Relaxed crystal structures

TiNb2C2 (Fddd), relaxed in r2SCAN:
{"group": "Fddd", "origin": 2, "cell": {"a": 8.67, "b": 6.274, "c": 18.802}, "sites": [["Ti", "16f", 0.125, 0.359, 0.125], ["Nb", "32h", 0.1213, 0.3793, 0.4555], ["C", "16g", 0.125, 0.125, 0.0438], ["C", "16g", 0.125, 0.125, 0.3745]]}

ZrNb5C5 (Cm), relaxed in r2SCAN:
{"group": "Cm", "cell": {"a": 5.515, "b": 9.603, "c": 5.511, "beta": 109.13}, "sites": [["Zr", "2a", 0.243, 0, 0.757], ["Nb", "2a", 0.7637, 0, 0.2351], ["Nb", "4b", 0.238, 0.1772, 0.2452], ["Nb", "4b", 0.7625, 0.1779, 0.7531], ["C", "2a", -0.0029, 0, 0.0003], ["C", "4b", 0.0044, 0.3309, 0.003], ["C", "4b", -0.004, 0.1679, 0.4941]]}

Nb4BeC2 (C2/m), relaxed in r2SCAN:
{"group": "C2/m", "cell": {"a": 10.936, "b": 3.185, "c": 5.459, "beta": 99.1}, "sites": [["Nb", "4i", 0.1349, 0, 0.3849], ["Nb", "4i", 0.3641, 0, 0.1219], ["Be", "2a", 0, 0, 0], ["C", "4i", 0.7452, 0, 0.2507]]}
